Computed properties of KNa2Au3AsP (R3m)

This crystal was built from KNa2Au3As2 (R-3m; itself a constructed crystal) by replacing 50% of the As by P in an ordered pattern.

The geometry is from PBEsol (VASP, 450 eV cutoff) under symmetry constraints. Values from the hybrid HSE06 (VASP), the machine-learned potential PET-OMAD-S+D3(BJ) and r2SCAN (GPAW) follow a separate relaxation.

Computing times, on virtual CPUs of a shared Intel Xeon server
Method | k-points | One run
PBEsol (VASP) | 6×6×6 | not given
r2SCAN (GPAW) | 6×6×6 | 4.5 min on 8 CPUs
r2SCANh (VASP) | 3×3×3 | not given
HSE06 (VASP) | 3×3×3 | not given
PET-OMAD-S+D3(BJ) | n/a | under 1 s on 1 CPU
One run is the wall time to compute the 8-atom cell from scratch, at fixed geometry with those k-points, plus any analysis of its bands, orbitals and charges, which differs between methods. Semilocal runs correct the energies, forces and stresses of r2SCANh (VASP) and HSE06 (VASP) for a coarse k-mesh, and a single run's time leaves them out.

The formation energy's elemental references include orthorhombic P. The HSE06 k-mesh is coarse, which can put its gap about 0.1 eV off.

The crystal is trigonal (R3m). Its primitive cell in POSCAR format:
KNa2Au3AsP
1.0
-5.7759 0 0
2.888 -5.0021 0
2.888 1.6674 6.3823
Na K P As Au
2 1 1 1 3
Direct
0.825 0.4125 0.2375
0.1649 0.5825 0.7474
0.0013 0.0006 0.0019
0.5186 0.2593 0.7779
0.4732 0.7366 0.2099
0.506 0.5035 0.5085
0.005 0.0025 0.5085
0.506 0.0025 0.5085

Property | PBEsol | HSE06 | PET-OMAD-S+D3(BJ) | r2SCAN
Band gap (eV) | 0.12 | 0.84 | n/a | 0.56
Formation energy (eV/atom) | −0.414 | −0.480 | −0.376 | n/a
Volume per atom (Å³) | 23.05 | 24.03 | 21.52 | 23.83
Bulk modulus (GPa) | 36 | n/a | 42 | 34
Harmonic-mean hole mass (m_e) | n/a | 0.26 | n/a | n/a
Shear modulus (GPa) | 15 | n/a | 17 | 14
Debye temperature from elasticity (K) | 173 | n/a | 182 | 164

At 0 K, PBEsol finds no imaginary vibration at the zone centre.